Relaxed structures from a DFT study of an adlayer of ScCp on Sc/Si-terminated ScSi(010) (axes c < a < b)

They can include metastable forms and reference structures, such as a clean host or a free molecule. Learned potentials proposed many of the starting structures, and made any amorphous part.

A slab (C35H35Sc51Si44), relaxed in rev-vdW-DF2 with the first 44 atoms held:
165
Lattice="13.552 0 0 -4.034 11.804 0 0 0 27.5" pbc="T T F"
Sc 0.741 0.536 6
Sc 8.998 1.61 6
Sc 3.703 2.683 6
Sc 11.96 3.756 6
Sc 6.666 4.829 6
Sc 1.371 5.902 6
Sc 9.628 6.975 6
Sc 4.334 8.048 6
Sc -0.961 9.121 6
Sc 7.296 10.194 6
Sc 2.001 11.267 6
Si 3.388 0 6.562
Si 11.645 1.073 6.562
Si 6.35 2.146 6.562
Si 1.056 3.219 6.562
Si 9.313 4.292 6.562
Si 4.018 5.365 6.562
Si -1.276 6.439 6.562
Si 6.981 7.512 6.562
Si 1.686 8.585 6.562
Si 9.943 9.658 6.562
Si 4.649 10.731 6.562
Si 10.164 0 8.182
Si 4.869 1.073 8.182
Si -0.425 2.146 8.182
Si 7.832 3.219 8.182
Si 2.537 4.292 8.182
Si 10.794 5.365 8.182
Si 5.5 6.439 8.182
Si 0.205 7.512 8.182
Si 8.462 8.585 8.182
Si 3.167 9.658 8.182
Si -2.127 10.731 8.182
Sc 7.517 0.536 8.744
Sc 2.222 1.61 8.744
Sc 10.479 2.683 8.744
Sc 5.184 3.756 8.744
Sc -0.11 4.829 8.744
Sc 8.147 5.902 8.744
Sc 2.852 6.975 8.744
Sc -2.442 8.048 8.744
Sc 5.815 9.121 8.744
Sc 0.52 10.194 8.744
Sc 8.777 11.267 8.744
Sc 10.17 0.021 10.944
Sc -0.41 2.153 10.939
Sc 7.826 3.213 10.936
Sc 10.789 5.373 10.923
Sc 5.505 6.441 10.931
Sc 0.196 7.515 10.922
Sc 8.468 8.596 10.939
Sc 3.173 9.667 10.919
Sc -2.123 10.739 10.928
Sc 4.885 1.073 10.95
Sc 2.55 4.289 10.951
Si 7.532 0.543 11.515
Si 2.241 1.623 11.514
Si 10.482 2.695 11.492
Si 5.194 3.742 11.511
Si -0.109 4.827 11.515
Si 8.14 5.905 11.48
Si 2.834 6.967 11.462
Si -2.444 8.056 11.487
Si 5.837 9.156 11.515
Si 0.52 10.194 11.477
Si 8.781 11.273 11.511
Si 4.333 8.063 13.036
Si 0.788 0.536 13.109
Si 6.681 4.815 13.122
Si 1.361 5.9 13.138
Si 9.629 6.988 13.132
Si -0.966 9.132 13.122
Si 2.019 11.235 13.088
Si 8.988 1.593 13.152
Si 3.72 2.703 13.16
Si 11.937 3.785 13.161
Si 7.334 10.237 13.233
Sc 11.677 1.133 13.602
Sc 9.293 4.314 13.568
Sc -1.269 6.44 13.588
Sc 6.95 7.51 13.62
Sc 1.704 8.559 13.594
Sc 9.951 9.654 13.611
Sc -0.599 11.797 13.646
Sc 1.061 3.246 13.716
Sc 4.024 5.415 13.652
Sc 4.629 10.676 13.709
Sc 6.34 2.087 13.807
H 12.956 0.551 15.199
H 9.755 3.443 15.365
H 3.277 1.05 15.495
H 6.267 9.107 15.529
H -2.084 6.904 15.573
H -2.943 8.857 15.567
Sc 4.025 7.981 15.69
Sc 11.988 3.566 15.818
Sc 6.694 4.963 15.781
Sc 2.046 10.881 15.756
H 10.245 0.983 15.927
H 5.699 2.373 15.86
Sc 1.151 5.714 15.884
H -0.162 8.733 15.917
C 4.186 0.545 15.966
C 12.505 1.26 15.955
Sc 3.747 3.417 16.007
C 9.029 3.978 16.049
Sc 7.768 10.555 15.966
H 4.501 11.32 16.148
C 5.476 1.262 16.163
C -1.165 6.756 16.171
H 9.694 6.11 16.275
C 9.902 9.355 16.256
C 4.496 10.227 16.391
C 11.147 1.305 16.469
C -0.252 7.801 16.475
C 5.787 9.489 16.535
H -2.765 11.391 16.51
H 7.953 2.139 16.649
C 9.106 5.275 16.644
C 8.15 3.188 16.847
H 8.504 7.69 16.782
C -0.207 1.902 16.926
H 0.877 1.935 16.865
C -3.445 10.622 16.869
C 8.911 8.667 17.022
C -0.021 11.467 17.102
C -1.009 5.728 17.177
H -0.86 10.792 17.26
C 5.993 0.776 17.436
C 3.62 9.673 17.433
H 11.745 5.036 17.495
C 5.553 8.434 17.514
C 0.46 7.443 17.645
C 11.177 2.068 17.678
H 2.78 6.154 17.681
H 1.107 3.987 17.782
C 3.061 5.103 17.814
C 8.254 5.279 17.779
H 6.294 7.697 17.814
H 2.72 10.13 17.847
H 6.912 1.091 17.926
C 2.188 3.987 17.901
C 7.687 3.982 17.915
C 12.524 2.389 17.969
C 9.233 10.727 17.978
C 1.052 11.646 17.984
C 4.379 4.659 18.124
C -0.027 6.2 18.1
H 1.233 8.046 18.117
C 4.288 8.614 18.089
C 8.509 9.512 18.081
H 5.25 5.304 18.235
H 10.309 2.328 18.28
C 2.966 2.851 18.27
H 2.597 1.842 18.445
C 4.302 3.283 18.446
H 8.11 6.116 18.462
H 9.121 11.596 18.622
H 7.013 3.667 18.707
H 5.123 2.643 18.75
H 7.744 9.294 18.822
H -0.687 2.924 18.856
H 3.869 8.023 18.905
H 1.184 11.109 18.924
H 0.294 5.686 19.003

A slab (C40H40Sc52Si44), relaxed in rev-vdW-DF2 with the first 44 atoms held:
176
Lattice="13.552 0 0 -4.034 11.804 0 0 0 27.5" pbc="T T F"
Sc 0.741 0.536 6
Sc 8.998 1.61 6
Sc 3.703 2.683 6
Sc 11.96 3.756 6
Sc 6.666 4.829 6
Sc 1.371 5.902 6
Sc 9.628 6.975 6
Sc 4.334 8.048 6
Sc -0.961 9.121 6
Sc 7.296 10.194 6
Sc 2.001 11.267 6
Si 3.388 0 6.562
Si 11.645 1.073 6.562
Si 6.35 2.146 6.562
Si 1.056 3.219 6.562
Si 9.313 4.292 6.562
Si 4.018 5.365 6.562
Si -1.276 6.439 6.562
Si 6.981 7.512 6.562
Si 1.686 8.585 6.562
Si 9.943 9.658 6.562
Si 4.649 10.731 6.562
Si 10.164 0 8.182
Si 4.869 1.073 8.182
Si -0.425 2.146 8.182
Si 7.832 3.219 8.182
Si 2.537 4.292 8.182
Si 10.794 5.365 8.182
Si 5.5 6.439 8.182
Si 0.205 7.512 8.182
Si 8.462 8.585 8.182
Si 3.167 9.658 8.182
Si -2.127 10.731 8.182
Sc 7.517 0.536 8.744
Sc 2.222 1.61 8.744
Sc 10.479 2.683 8.744
Sc 5.184 3.756 8.744
Sc -0.11 4.829 8.744
Sc 8.147 5.902 8.744
Sc 2.852 6.975 8.744
Sc -2.442 8.048 8.744
Sc 5.815 9.121 8.744
Sc 0.52 10.194 8.744
Sc 8.777 11.267 8.744
Sc -0.421 2.146 10.938
Sc 2.54 4.295 10.937
Sc 10.783 5.344 10.93
Sc 5.497 6.426 10.947
Sc 0.198 7.524 10.936
Sc 8.452 8.57 10.91
Sc 3.159 9.655 10.941
Sc -2.122 10.735 10.921
Sc 6.126 11.791 10.929
Sc 4.87 1.085 10.963
Sc 7.824 3.199 10.952
Si 7.517 0.514 11.513
Si 2.227 1.625 11.496
Si 10.49 2.64 11.496
Si 5.175 3.765 11.529
Si -0.116 4.829 11.481
Si 8.132 5.889 11.514
Si 2.853 6.982 11.509
Si -2.465 8.034 11.472
Si 5.796 9.102 11.478
Si 0.526 10.212 11.516
Si 8.775 11.275 11.466
Si 7.277 10.177 13.024
Si 0.746 0.568 13.091
Si 3.686 2.685 13.132
Si 12.006 3.714 13.123
Si 1.36 5.914 13.071
Si -1.016 9.143 13.064
Si 9.011 1.551 13.167
Si 9.633 6.963 13.162
Si 4.349 8.029 13.165
Si 2.001 11.248 13.159
Si 6.666 4.82 13.253
Sc 9.332 4.24 13.525
Sc 6.309 2.139 13.634
Sc -1.281 6.441 13.608
Sc 9.904 9.711 13.553
Sc 11.73 1.029 13.734
Sc 1.045 3.248 13.715
Sc 3.954 5.355 13.682
Sc 7.017 7.483 13.665
Sc 1.682 8.574 13.699
Sc 4.677 10.686 13.666
Sc -0.685 11.793 13.686
H 10.604 4.382 14.928
H 0.238 8.921 15.083
H 7.415 11.258 15.347
H -1.662 7.455 15.371
H 8.927 9.249 15.436
H 6.581 8.309 15.522
H 5.243 2.458 15.612
H 1.889 2.79 15.687
H 4.009 4.263 15.748
Sc 1.288 6.129 15.719
H 4.691 11.279 15.71
Sc 0.974 0.396 15.848
Sc 8.506 2.077 15.77
H 6.471 0.019 15.853
C 9.948 3.999 15.889
Sc 4.534 8.005 15.856
Sc -1.598 9.527 15.915
C 9.33 10.195 15.895
C 8.371 11.349 15.906
H 10.831 1.887 16.049
Sc -1.272 4.33 15.984
C 6.963 7.298 16.029
C 0.375 8.265 16.026
C 6.192 2.203 16.145
C 1.85 3.837 16.119
H 5.305 5.766 16.122
C -0.791 7.232 16.13
H 2.342 9.923 16.124
C 3.072 4.612 16.22
Sc 7.843 5.231 16.162
C 4.54 10.311 16.265
C 6.521 0.843 16.578
C 10.531 2.806 16.593
H 10.148 6.131 16.587
C 5.92 6.47 16.732
C 3.266 9.797 16.683
C 10.135 5.082 16.899
H 8.916 8.006 16.934
Sc 4.267 0.025 17.053
C 6.819 3.086 17.119
C 7.991 7.457 17.06
C 12.458 0.121 17.225
C 1.003 4.243 17.228
C 0.264 9.187 17.235
C 5.503 9.83 17.209
H 6.567 10.055 17.201
C 9.969 10.217 17.229
H 6.421 4.066 17.404
C 2.971 5.434 17.403
C -1.339 7.507 17.487
H 11.833 0.931 17.576
H 0.171 3.635 17.621
C 7.458 0.944 17.677
H -3.112 9.357 17.719
H 1.149 9.651 17.691
H 3.739 6.104 17.788
C 3.462 8.982 17.826
C 11.069 3.208 17.87
H -2.178 6.983 17.934
H 1.509 1.436 18.048
C 7.568 2.288 18.046
H 3.716 2.983 18.03
C 1.723 5.207 18.005
C 6.437 6.082 18.032
C 9.362 11.258 18
C 10.806 4.564 18.06
C -0.681 8.542 18.114
C 4.843 9.011 18.149
H 7.946 0.107 18.172
C 7.658 6.741 18.223
H 2.698 8.399 18.338
C 2.508 1.132 18.382
C 3.645 1.984 18.451
H 11.522 2.553 18.611
H 5.905 5.493 18.779
H 8.151 2.677 18.882
H 1.34 5.717 18.888
H 11.072 5.128 18.953
H 5.321 8.472 18.963
H 9.612 11.508 19.029
H 8.278 6.667 19.118
H -0.906 8.88 19.127
C -1.207 11.732 19.071
C 4.657 1.303 19.163
H -1.864 10.882 19.214
H 5.648 1.687 19.378
C 4.16 0.027 19.533
H 0.674 11.067 20.083

A slab (C40H40Sc52Si44), relaxed in rev-vdW-DF2 with the first 44 atoms held:
176
Lattice="13.552 0 0 -4.034 11.804 0 0 0 27.5" pbc="T T F"
Sc 0.741 0.536 6
Sc 8.998 1.61 6
Sc 3.703 2.683 6
Sc 11.96 3.756 6
Sc 6.666 4.829 6
Sc 1.371 5.902 6
Sc 9.628 6.975 6
Sc 4.334 8.048 6
Sc -0.961 9.121 6
Sc 7.296 10.194 6
Sc 2.001 11.267 6
Si 3.388 0 6.562
Si 11.645 1.073 6.562
Si 6.35 2.146 6.562
Si 1.056 3.219 6.562
Si 9.313 4.292 6.562
Si 4.018 5.365 6.562
Si -1.276 6.439 6.562
Si 6.981 7.512 6.562
Si 1.686 8.585 6.562
Si 9.943 9.658 6.562
Si 4.649 10.731 6.562
Si 10.164 0 8.182
Si 4.869 1.073 8.182
Si -0.425 2.146 8.182
Si 7.832 3.219 8.182
Si 2.537 4.292 8.182
Si 10.794 5.365 8.182
Si 5.5 6.439 8.182
Si 0.205 7.512 8.182
Si 8.462 8.585 8.182
Si 3.167 9.658 8.182
Si -2.127 10.731 8.182
Sc 7.517 0.536 8.744
Sc 2.222 1.61 8.744
Sc 10.479 2.683 8.744
Sc 5.184 3.756 8.744
Sc -0.11 4.829 8.744
Sc 8.147 5.902 8.744
Sc 2.852 6.975 8.744
Sc -2.442 8.048 8.744
Sc 5.815 9.121 8.744
Sc 0.52 10.194 8.744
Sc 8.777 11.267 8.744
Sc 10.163 0 10.929
Sc -0.426 2.151 10.945
Sc 2.53 4.292 10.937
Sc 10.777 5.342 10.934
Sc 5.489 6.429 10.934
Sc 0.199 7.524 10.937
Sc 8.461 8.58 10.897
Sc 3.159 9.659 10.94
Sc -2.12 10.736 10.921
Sc 4.876 1.08 10.966
Sc 7.823 3.2 10.962
Si 7.522 0.522 11.528
Si 2.229 1.622 11.497
Si 10.48 2.651 11.518
Si 5.167 3.757 11.515
Si -0.125 4.832 11.482
Si 8.129 5.892 11.517
Si 2.849 6.979 11.502
Si -2.461 8.034 11.467
Si 5.801 9.108 11.457
Si 0.531 10.212 11.52
Si 8.779 11.282 11.463
Si 7.278 10.185 13.014
Si 0.749 0.564 13.097
Si 3.699 2.679 13.131
Si 11.995 3.726 13.132
Si 1.356 5.913 13.068
Si 9.64 6.977 13.14
Si 4.356 8.029 13.138
Si -1.013 9.141 13.064
Si 9.015 1.558 13.193
Si 6.622 4.816 13.181
Si 2.004 11.255 13.166
Sc 9.291 4.253 13.593
Sc -1.282 6.442 13.622
Sc 7.006 7.531 13.626
Sc 9.907 9.709 13.553
Sc 4.688 10.676 13.645
Sc 11.736 1.027 13.736
Sc 6.33 2.152 13.694
Sc 1.045 3.24 13.714
Sc 3.941 5.354 13.672
Sc 1.702 8.569 13.695
Sc -0.681 11.793 13.685
H 10.626 4.241 14.963
H 0.245 8.913 15.04
H 7.603 6.413 15.15
H -1.628 7.435 15.398
H 8.936 9.199 15.432
H 7.429 11.215 15.362
H 1.87 2.742 15.68
H 3.977 4.171 15.689
Sc 1.318 6.107 15.723
H 4.888 11.175 15.692
Sc 8.589 1.982 15.849
H 5.332 2.441 15.776
Sc 4.768 7.883 15.799
H 2.471 11.751 15.818
Sc 0.974 0.359 15.861
C 10.02 3.914 15.941
Sc -1.566 9.512 15.908
C 9.342 10.143 15.895
C 8.379 11.29 15.93
Sc -1.202 4.269 15.989
C 6.987 7.06 16.018
C 0.422 8.268 15.985
H 2.493 9.842 15.974
H 10.972 1.836 16.076
C 1.813 3.807 16.079
C -0.733 7.231 16.132
C 3.06 4.568 16.165
H 5.303 5.555 16.195
C 4.695 10.202 16.219
C 6.291 2.126 16.257
Sc 7.972 5.003 16.525
C 3.402 9.674 16.546
C 6.581 0.723 16.593
C 10.623 2.724 16.642
H 10.302 6.059 16.577
C 5.993 6.208 16.752
C 10.23 5.025 16.94
Sc 4.287 0.02 17.027
H 8.857 7.946 16.965
C 7.957 7.356 17.094
C 1.006 4.213 17.227
C 0.338 9.205 17.185
C 5.607 9.71 17.205
C 9.993 10.151 17.224
C 12.468 0.043 17.256
C 6.957 2.913 17.301
H 6.67 9.93 17.251
C 3.003 5.355 17.379
C -1.241 7.509 17.503
H 11.829 0.832 17.628
H 0.189 3.604 17.649
H 1.241 9.678 17.602
C 7.519 0.714 17.696
H 6.542 3.851 17.703
C 3.537 8.844 17.688
H -3.078 9.286 17.697
H 3.783 6.012 17.756
C 11.197 3.149 17.899
H 1.51 1.399 18.043
H 3.701 2.965 18.011
C 1.769 5.143 18.005
H -2.061 6.978 17.977
C 9.381 11.176 18.015
C 10.95 4.507 18.085
C 6.428 5.979 18.115
H 2.743 8.254 18.143
C -0.573 8.556 18.1
C 4.892 8.881 18.097
H 3.947 11.633 18.127
C 7.682 2.017 18.161
C 7.598 6.739 18.302
C 2.514 1.101 18.366
C 3.643 1.964 18.431
H 11.675 2.502 18.633
H 5.864 5.461 18.889
H 1.419 5.642 18.908
H 5.322 8.332 18.931
H 8.274 2.318 19.026
H 11.239 5.075 18.967
H 9.633 11.411 19.048
C 4.666 1.292 19.137
H -0.769 8.899 19.117
C -1.185 11.703 19.053
H 8.157 6.816 19.235
H -1.832 10.847 19.196
H 5.656 1.68 19.348
C 4.182 0.012 19.509
H 0.707 11.055 20.053

A slab (C40H40Sc52Si44), relaxed in rev-vdW-DF2 with the first 44 atoms held:
176
Lattice="13.552 0 0 -4.034 11.804 0 0 0 27.5" pbc="T T F"
Sc 0.741 0.536 6
Sc 8.998 1.61 6
Sc 3.703 2.683 6
Sc 11.96 3.756 6
Sc 6.666 4.829 6
Sc 1.371 5.902 6
Sc 9.628 6.975 6
Sc 4.334 8.048 6
Sc -0.961 9.121 6
Sc 7.296 10.194 6
Sc 2.001 11.267 6
Si 3.388 0 6.562
Si 11.645 1.073 6.562
Si 6.35 2.146 6.562
Si 1.056 3.219 6.562
Si 9.313 4.292 6.562
Si 4.018 5.365 6.562
Si -1.276 6.439 6.562
Si 6.981 7.512 6.562
Si 1.686 8.585 6.562
Si 9.943 9.658 6.562
Si 4.649 10.731 6.562
Si 10.164 0 8.182
Si 4.869 1.073 8.182
Si -0.425 2.146 8.182
Si 7.832 3.219 8.182
Si 2.537 4.292 8.182
Si 10.794 5.365 8.182
Si 5.5 6.439 8.182
Si 0.205 7.512 8.182
Si 8.462 8.585 8.182
Si 3.167 9.658 8.182
Si -2.127 10.731 8.182
Sc 7.517 0.536 8.744
Sc 2.222 1.61 8.744
Sc 10.479 2.683 8.744
Sc 5.184 3.756 8.744
Sc -0.11 4.829 8.744
Sc 8.147 5.902 8.744
Sc 2.852 6.975 8.744
Sc -2.442 8.048 8.744
Sc 5.815 9.121 8.744
Sc 0.52 10.194 8.744
Sc 8.777 11.267 8.744
Sc -0.424 2.147 10.938
Sc 2.537 4.296 10.937
Sc 10.78 5.345 10.929
Sc 5.494 6.427 10.947
Sc 0.194 7.525 10.936
Sc 8.449 8.571 10.909
Sc 3.155 9.656 10.941
Sc -2.126 10.736 10.92
Sc 6.122 11.792 10.928
Sc 4.867 1.086 10.962
Sc 7.822 3.2 10.95
Si 7.514 0.515 11.512
Si 2.223 1.626 11.495
Si 10.487 2.64 11.496
Si 5.171 3.766 11.528
Si -0.119 4.83 11.48
Si 8.129 5.89 11.513
Si 2.849 6.983 11.509
Si -2.469 8.035 11.472
Si 5.792 9.103 11.477
Si 0.522 10.213 11.515
Si 8.771 11.277 11.465
Si 7.272 10.178 13.022
Si 0.742 0.57 13.091
Si 3.681 2.687 13.131
Si 12.002 3.716 13.122
Si 1.355 5.917 13.071
Si -1.021 9.145 13.063
Si 9.006 1.553 13.166
Si 9.629 6.964 13.162
Si 4.344 8.031 13.164
Si 1.997 11.25 13.158
Si 6.662 4.822 13.251
Sc 9.327 4.241 13.523
Sc 6.305 2.14 13.63
Sc -1.286 6.442 13.608
Sc 9.899 9.713 13.552
Sc 11.724 1.031 13.734
Sc 1.04 3.25 13.717
Sc 3.949 5.357 13.682
Sc 7.012 7.486 13.663
Sc 1.677 8.577 13.699
Sc 4.673 10.688 13.667
Sc -0.69 11.795 13.685
H 10.602 4.374 14.924
H 0.23 8.923 15.081
H 7.404 11.257 15.343
H -1.669 7.456 15.372
H 8.917 9.249 15.431
H 6.575 8.311 15.522
H 5.232 2.451 15.599
H 1.871 2.789 15.69
H 3.99 4.255 15.741
Sc 1.28 6.133 15.719
H 4.69 11.276 15.717
Sc 0.962 0.396 15.849
Sc 8.496 2.078 15.769
H 6.463 0.015 15.855
C 9.943 3.997 15.885
Sc 4.529 8.005 15.855
Sc -1.607 9.53 15.912
C 9.318 10.195 15.893
C 8.359 11.347 15.905
Sc -1.275 4.329 15.986
C 6.956 7.3 16.029
C 0.367 8.27 16.026
H 10.817 1.884 16.053
C 6.181 2.2 16.136
C 1.828 3.841 16.113
H 5.299 5.765 16.116
C -0.797 7.236 16.132
H 2.334 9.923 16.114
C 3.056 4.612 16.211
Sc 7.834 5.231 16.155
C 4.531 10.311 16.274
C 6.512 0.843 16.576
C 10.522 2.806 16.593
H 10.147 6.13 16.576
C 5.913 6.469 16.729
C 3.255 9.795 16.678
C 10.129 5.083 16.893
H 8.907 8.007 16.933
Sc 4.254 0.025 17.052
C 6.802 3.088 17.108
C 7.984 7.456 17.06
C 12.442 0.117 17.225
C 0.989 4.25 17.229
C 0.253 9.195 17.232
C 5.488 9.826 17.221
H 6.552 10.051 17.223
C 9.956 10.215 17.227
H 6.4 4.069 17.385
C 2.963 5.431 17.397
C -1.346 7.512 17.489
H 11.813 0.924 17.577
H 0.16 3.642 17.631
C 7.444 0.951 17.678
H -3.123 9.356 17.715
H 1.138 9.662 17.689
H 3.734 6.099 17.779
C 3.442 8.974 17.819
C 11.058 3.209 17.87
H -2.183 6.986 17.936
H 1.49 1.438 18.038
C 7.55 2.297 18.042
H 3.695 2.985 18.014
C 1.718 5.21 18.004
C 6.432 6.076 18.027
C 9.346 11.254 17.999
C 10.798 4.567 18.056
C -0.69 8.549 18.113
H 7.933 0.117 18.177
C 7.653 6.734 18.219
C 4.819 9.002 18.153
H 2.674 8.387 18.32
C 2.489 1.134 18.371
C 3.624 1.988 18.44
H 11.51 2.554 18.612
H 5.899 5.486 18.773
H 8.129 2.69 18.878
H 11.062 5.132 18.949
H 1.34 5.723 18.889
H 5.292 8.458 18.968
H 9.593 11.5 19.03
H 8.275 6.656 19.112
H -0.915 8.889 19.125
C -1.225 11.737 19.067
C 4.636 1.312 19.157
H -1.881 10.886 19.211
H 5.627 1.697 19.373
C 4.14 0.037 19.531
H 0.654 11.079 20.086
